Relaxed structures from a DFT study of one Sc atom on free-standing monolayer h-BN with a single N vacancy

They can include metastable forms and reference structures, such as a clean host or a free molecule. Learned potentials proposed many of the starting structures, and made any amorphous part.

A slab (B36N35Sc), relaxed in r2SCAN+rVV10:
72
Lattice="14.9964 0 0 -7.4982 12.9873 0 0 0 14" pbc="T T F"
N 5.006 0.001 5.812
N 7.5 0.007 5.795
B 6.251 0.729 5.808
B 8.745 0.734 5.835
N 6.24 2.172 5.836
N 8.737 2.178 5.839
B 7.489 2.898 5.835
N 7.489 4.343 5.847
N 9.988 4.345 5.835
B 8.74 5.066 5.832
B 11.243 5.06 5.83
N -3.747 6.501 5.79
N -1.242 6.492 5.833
N 8.744 6.51 5.832
B -2.491 7.213 5.791
B 0.008 7.214 5.846
B 10 7.222 5.803
N -4.989 8.664 5.808
N -2.485 8.657 5.766
N 0.013 8.659 5.813
B -3.733 9.375 5.784
B -1.235 9.38 5.778
B 1.262 9.387 5.849
N -3.725 10.817 5.802
N -1.234 10.824 5.769
N 1.263 10.831 5.839
B -2.48 11.546 5.786
B 0.013 11.551 5.795
N 9.992 0.014 5.893
B 3.758 0.719 5.904
N 3.739 2.159 5.947
B 4.988 2.89 5.892
B 9.985 2.902 5.882
N -2.507 4.34 5.887
N 4.992 4.335 5.907
B -1.251 5.047 5.902
B 1.244 5.042 5.949
B 3.74 5.049 5.934
B 6.241 5.063 5.882
N 1.255 6.49 5.896
N 3.752 6.501 5.929
N 6.248 6.51 5.905
B 2.504 7.221 5.907
B 5.003 7.237 5.934
B 7.497 7.235 5.889
N 2.513 8.669 5.897
N 7.505 8.683 5.943
B 8.762 9.387 5.901
B -4.961 11.531 5.92
B 2.509 11.56 5.908
B 11.231 0.742 6.027
N 11.225 2.186 5.991
B 2.474 2.858 6.013
B 12.478 2.903 6.024
N -0.005 4.316 5.984
N 2.488 4.312 5.972
N 5.016 8.69 5.972
B 3.761 9.403 5.952
B 6.267 9.428 6.012
N -6.215 10.826 5.993
N 3.766 10.847 5.989
N -4.978 12.969 5.994
N 1.217 2.112 6.141
B -0.029 2.872 6.139
N 6.286 10.89 6.143
B 5.004 11.59 6.142
N 12.461 0.035 6.254
B 1.266 0.643 6.277
N 13.706 2.193 6.252
B 7.582 11.581 6.277
B 13.615 0.808 6.717
Sc -7.381 12.928 8.234

A slab (B36N35Sc), relaxed in r2SCAN+rVV10:
72
Lattice="14.9964 0 0 -7.4982 12.9873 0 0 0 14" pbc="T T F"
B 1.14 0.52 5.933
B 7.645 11.804 5.872
N 1.15 2.029 5.995
N 3.706 2.142 6.013
B 2.42 2.807 5.994
B 4.958 2.88 6.044
N 2.457 4.278 6.007
N 4.968 4.328 6.025
B 3.711 5.033 6.007
N 3.739 6.497 6.006
N 6.232 6.518 6.046
B 2.489 7.215 6.03
B 4.991 7.248 6.017
N 2.506 8.667 6.044
N 5.019 8.718 6.015
B 3.753 9.412 6.04
B 6.274 9.475 6.028
N 6.316 10.98 6.043
B 3.722 0.705 6.082
B 6.228 0.724 6.133
N 6.216 2.169 6.104
N 7.468 4.345 6.13
B 1.221 5.019 6.063
B 6.219 5.064 6.064
N 1.241 6.476 6.062
B -0.004 7.202 6.124
B 7.481 7.247 6.088
N 0.005 8.65 6.13
N 7.494 8.704 6.075
B 1.252 9.382 6.1
N 1.253 10.828 6.134
N 3.76 10.856 6.105
N -5.015 12.95 6.083
N -2.515 12.981 6.136
N 7.482 0.005 6.161
N 9.977 0.015 6.232
B 8.725 0.734 6.204
N 8.716 2.179 6.224
B -0.043 2.826 6.234
B 7.465 2.897 6.151
N -0.022 4.288 6.158
B -1.261 5.029 6.217
B 8.72 5.068 6.177
N -1.254 6.478 6.183
N 8.726 6.517 6.154
N 11.233 6.499 6.219
B -2.501 7.204 6.205
B 9.984 7.227 6.193
N -2.493 8.647 6.204
N -5.005 8.674 6.203
B -3.739 9.369 6.212
B -1.243 9.372 6.172
B 8.748 9.413 6.156
N -3.723 10.806 6.208
N -1.241 10.817 6.171
N -6.233 10.862 6.178
B -4.955 11.525 6.167
B -2.486 11.539 6.175
B 0.002 11.547 6.156
B 2.498 11.562 6.161
B 4.999 11.608 6.199
B 9.964 2.902 6.296
N 9.967 4.345 6.252
N 12.475 4.327 6.284
B 11.227 5.054 6.252
B 11.214 0.743 6.37
N 11.209 2.182 6.409
B 12.471 2.886 6.407
N 12.465 0.027 6.483
N 13.715 2.158 6.542
B 13.674 0.75 6.905
Sc 7.184 11.915 8.128

A slab (B36N35Sc), relaxed in r2SCAN+rVV10:
72
Lattice="14.9964 0 0 -7.4982 12.9873 0 0 0 14" pbc="T T F"
Sc -0.006 0.13 5.759
B 7.497 11.386 7.276
B 1.18 0.779 7.711
B 13.813 0.78 7.715
N 6.251 10.775 7.742
N 8.743 10.775 7.741
N 2.428 0.001 7.84
N 12.566 0.001 7.844
B -5.035 11.529 7.846
B 5.033 11.528 7.848
N 4.969 0.002 8.005
N 7.497 0.002 8.049
N 10.025 0.002 8.009
B 3.703 0.716 7.969
B 6.234 0.717 8.047
B 8.76 0.717 8.049
B 11.291 0.716 7.975
N -1.238 2.194 8.007
N 1.235 2.194 8.003
N 3.73 2.161 8.044
N 7.497 8.631 8.02
B 6.25 9.358 7.978
B 8.744 9.357 7.979
N -3.772 10.828 8
N 3.769 10.828 8.001
B -2.519 11.546 8.03
B 2.516 11.546 8.032
N 6.241 2.158 8.084
N 8.753 2.158 8.087
N 11.264 2.161 8.051
B -0.001 2.928 8.082
B 2.492 2.897 8.093
B 4.988 2.877 8.104
B 7.497 2.876 8.116
B 10.006 2.877 8.11
B 12.501 2.897 8.1
B 7.497 7.199 8.134
N 4.999 8.649 8.115
N 9.995 8.649 8.117
B -3.761 9.383 8.092
B -1.256 9.389 8.143
B 1.253 9.389 8.143
B 3.759 9.383 8.091
N -1.259 10.831 8.084
N 1.256 10.831 8.084
B -0.001 11.547 8.071
N -2.498 4.337 8.201
N 2.495 4.337 8.194
N 4.992 4.32 8.171
N 7.497 4.317 8.163
N 10.002 4.32 8.177
N -0.001 4.355 8.206
B 6.245 5.039 8.178
B 8.748 5.039 8.181
B -1.254 5.069 8.225
B 1.252 5.069 8.221
B 3.748 5.052 8.201
B 11.246 5.052 8.207
N -3.75 6.494 8.222
N -1.253 6.509 8.241
N 1.25 6.509 8.238
N 3.747 6.494 8.216
N 6.246 6.48 8.179
N 8.748 6.48 8.182
B -2.506 7.226 8.215
B -0.001 7.23 8.225
B 2.503 7.226 8.211
B 4.999 7.21 8.178
B 9.994 7.21 8.181
N -2.506 8.668 8.162
N -0.001 8.672 8.181
N 2.504 8.668 8.16

A slab (B36N35Sc), relaxed in r2SCAN+rVV10:
72
Lattice="14.9964 0 0 -7.4982 12.9873 0 0 0 14" pbc="T T F"
Sc 14.19 0.812 5.873
B 1.276 0.769 7.096
N 2.475 0.029 7.458
N 1.255 2.178 7.521
B 3.728 0.742 7.591
N 3.75 2.188 7.591
B 2.501 2.902 7.633
N 4.974 0.019 7.712
B 6.228 0.736 7.744
N 6.244 2.181 7.746
B 4.995 2.905 7.704
N 7.476 0.008 7.776
B 8.732 0.725 7.802
B 11.243 0.704 7.84
N 8.745 2.171 7.844
B 0.022 2.853 7.807
B 7.494 2.9 7.822
N 2.49 4.338 7.771
N 4.993 4.348 7.777
B 1.232 5.042 7.844
B 3.738 5.063 7.797
B 6.241 5.072 7.85
N 3.728 6.504 7.839
B 2.468 7.211 7.844
N 2.457 8.652 7.826
B 1.206 9.376 7.825
B 3.705 9.37 7.819
N -1.295 10.833 7.814
N 1.204 10.822 7.79
N 3.689 10.807 7.784
N -3.808 10.861 7.841
B -0.042 11.55 7.79
B 2.452 11.539 7.78
B 4.927 11.515 7.826
B -5.063 11.61 7.767
B -2.546 11.564 7.781
N 2.483 12.984 7.791
N 4.992 12.953 7.815
N 11.256 2.144 7.925
B 10 2.884 7.912
N -0.01 4.302 7.902
N 7.493 4.346 7.871
B 8.741 5.068 7.939
N 1.219 6.487 7.869
N 6.235 6.518 7.896
B -0.033 7.21 7.903
B 4.978 7.23 7.865
N -2.544 8.673 7.94
N -0.043 8.656 7.87
N 4.968 8.673 7.859
B -3.796 9.419 7.938
B -1.293 9.388 7.876
B 6.214 9.41 7.915
N 6.191 10.854 7.913
N 13.816 2.026 7.962
B 12.533 2.815 7.976
N 9.993 4.329 7.958
N 12.505 4.28 7.991
B -1.257 5.03 7.967
B 11.247 5.039 7.988
N -1.278 6.482 7.962
N 8.729 6.519 7.978
N 11.222 6.499 7.999
B -2.528 7.223 7.974
B 7.48 7.252 7.957
B 9.968 7.255 7.997
N 7.467 8.706 7.987
N 9.941 8.719 7.996
B 8.685 9.486 8.008
N 8.647 10.975 8.007
B 13.866 0.463 8.127
B 7.345 11.738 8.068

A slab (B36N35Sc), relaxed in r2SCAN+rVV10:
72
Lattice="14.9964 0 0 -7.4982 12.9873 0 0 0 14" pbc="T T F"
Sc 13.903 0.267 5.872
B 7.485 11.471 7.094
N 6.255 10.783 7.514
N 8.726 10.801 7.455
N 7.494 8.617 7.586
B 6.25 9.341 7.626
B 8.734 9.359 7.588
N 8.746 6.46 7.745
B 7.495 7.179 7.7
B 9.99 7.197 7.744
N 9.984 8.642 7.711
N -1.208 2.158 7.815
B 0.005 2.933 7.826
B 12.525 2.87 7.841
N -2.49 4.316 7.793
N 10.006 4.299 7.845
N -0.002 4.36 7.785
B 6.241 5.017 7.846
B 8.749 5.018 7.821
B 11.251 5.034 7.804
B -1.254 5.066 7.782
B 1.251 5.065 7.818
N -1.257 6.505 7.792
N 1.249 6.505 7.824
N 3.745 6.477 7.834
N 6.244 6.46 7.772
N 11.244 6.479 7.777
B -2.511 7.22 7.791
B -0.004 7.225 7.824
B 2.502 7.216 7.84
B 4.998 7.19 7.791
N 5.001 8.633 7.764
N -2.516 8.663 7.814
B -3.774 9.381 7.779
B 3.763 9.37 7.837
N -3.797 10.825 7.839
B -5.073 11.538 7.765
B 5.054 11.513 7.801
N 11.285 2.138 7.925
N 1.209 2.169 7.911
B 2.471 2.871 7.913
B 7.495 2.854 7.936
B 10.016 2.856 7.912
N 2.486 4.319 7.857
N 4.986 4.299 7.892
N 7.496 4.296 7.869
B 3.74 5.032 7.861
N -0.005 8.667 7.867
N 2.505 8.659 7.863
B -1.264 9.384 7.874
B 1.253 9.381 7.899
N -1.27 10.825 7.937
N 3.783 10.816 7.895
B -2.541 11.536 7.936
B 3.64 0.693 8.005
B 6.214 0.698 7.993
B 8.773 0.699 7.984
B 11.342 0.697 7.973
N 3.707 2.139 7.984
N 6.232 2.14 7.975
N 8.76 2.139 7.955
B 4.973 2.854 7.954
N 1.26 10.824 7.956
B -0.006 11.536 7.97
B 2.529 11.532 7.961
N -5.166 12.969 8.006
N -2.565 12.977 7.992
N -0.003 12.977 7.994
N 2.561 12.976 7.987
N 5.169 12.967 7.959
B 1.02 0.728 8.068
B 14.046 0.718 8.128

A slab (B36N35Sc), relaxed in r2SCAN+rVV10:
72
Lattice="14.9964 0 0 -7.4982 12.9873 0 0 0 14" pbc="T T F"
B 5.558 12.729 5.798
Sc -0.273 0.93 6.303
N 4.829 12.805 6.975
B 7.451 11.617 7.323
B 11.201 0.701 7.382
N 11.269 2.143 7.472
N -6.269 10.869 7.51
N -1.194 2.229 7.584
B 12.544 2.88 7.595
B 4.96 11.481 7.643
N 9.989 0 7.725
B 10.023 2.882 7.66
N 10.012 4.33 7.734
B 8.74 9.424 7.693
B -5.009 11.553 7.73
B 1.308 0.714 7.841
B 8.75 0.733 7.829
N 8.763 2.174 7.773
N -2.491 4.334 7.788
B 8.765 5.062 7.822
B 11.26 5.06 7.778
N -3.745 6.509 7.828
N 8.756 6.51 7.827
B 10.001 7.238 7.801
N -5.003 8.686 7.758
N 7.503 8.689 7.839
B -3.749 9.394 7.817
N -3.755 10.839 7.828
N 6.245 10.865 7.773
N 2.531 0.009 7.929
B -0.01 2.925 7.914
B 7.518 2.902 7.896
N 7.513 4.345 7.904
B -2.498 7.228 7.914
B 7.51 7.243 7.9
N -2.5 8.673 7.911
B 6.262 9.424 7.941
B 2.489 11.549 7.908
B -2.503 11.557 7.947
N 5.015 0.014 8.002
N 7.506 0.013 7.957
B 3.775 0.736 8.028
B 6.263 0.738 7.992
N 1.272 2.171 7.95
N 6.268 2.182 7.997
B -1.25 5.06 7.965
B 6.268 5.073 8.013
N -1.25 6.507 8.012
N 6.264 6.518 8.022
B -1.252 9.391 8.002
N -1.253 10.836 7.995
N 1.246 10.834 8.035
N 3.736 10.824 7.984
B -0.003 11.557 7.999
N 3.769 2.18 8.088
B 2.522 2.906 8.081
B 5.021 2.906 8.069
N 5.018 4.349 8.095
N 0.013 4.359 8.076
B -0.001 7.226 8.11
B 5.017 7.242 8.114
N -0.002 8.671 8.098
N 5.015 8.688 8.102
B 1.249 9.391 8.121
B 3.753 9.388 8.124
N 2.515 4.346 8.158
B 1.259 5.071 8.158
B 3.767 5.072 8.158
N 1.256 6.512 8.186
N 3.765 6.516 8.187
B 2.508 7.231 8.202
N 2.502 8.673 8.191

A slab (B36N35Sc), relaxed in r2SCAN+rVV10:
72
Lattice="14.9964 0 0 -7.4982 12.9873 0 0 0 14" pbc="T T F"
B -7.289 12.868 5.929
B 1.295 0.863 6.552
B 7.4 11.438 6.553
N 2.496 0.03 6.838
N 8.722 10.815 6.838
B -5.029 11.564 6.877
B 3.738 0.74 7.033
N 1.257 2.232 7.024
B 8.728 9.383 7.029
N -3.779 10.842 7.039
N 6.196 10.786 7.025
N 4.982 0.015 7.129
N 3.747 2.186 7.12
B 2.51 2.926 7.149
N 7.48 8.652 7.117
N 9.978 8.668 7.122
B -3.774 9.399 7.108
B 6.221 9.354 7.149
B -2.527 11.559 7.113
N 7.481 0.009 7.237
B 6.234 0.732 7.201
N 6.244 2.174 7.231
B 4.997 2.898 7.213
B 0.004 2.956 7.191
N 0.002 4.388 7.216
B -1.262 5.081 7.248
B 1.249 5.087 7.243
N -1.269 6.521 7.243
N 8.739 6.496 7.224
N 11.233 6.507 7.225
B -2.52 7.237 7.215
B -0.019 7.236 7.248
B 7.489 7.214 7.209
B 9.983 7.225 7.192
N -2.525 8.678 7.179
N -0.026 8.675 7.24
B -1.276 9.397 7.198
B 3.719 9.365 7.249
N -1.278 10.838 7.185
N 3.701 10.795 7.224
B 4.943 11.509 7.196
B -0.027 11.555 7.226
N 9.98 -0.001 7.286
B 8.736 0.725 7.272
N 8.748 2.168 7.294
B 7.498 2.89 7.271
B 10.008 2.882 7.317
B 12.516 2.898 7.349
N -2.506 4.348 7.275
N 4.995 4.339 7.28
N 7.496 4.333 7.281
N 9.997 4.33 7.289
N 2.499 4.358 7.266
B 3.748 5.066 7.29
B 6.246 5.054 7.284
B 8.746 5.052 7.267
B 11.24 5.062 7.262
N 1.236 6.52 7.271
N 3.737 6.503 7.311
N 6.24 6.495 7.279
B 2.485 7.226 7.289
B 4.987 7.212 7.291
N 4.975 8.648 7.269
N 2.472 8.66 7.276
B 1.224 9.389 7.254
N 1.219 10.829 7.254
B 2.469 11.543 7.259
B 11.248 0.703 7.354
N -1.206 2.243 7.41
N 11.262 2.159 7.371
N 4.955 12.914 7.414
Sc 14.238 0.442 8.071
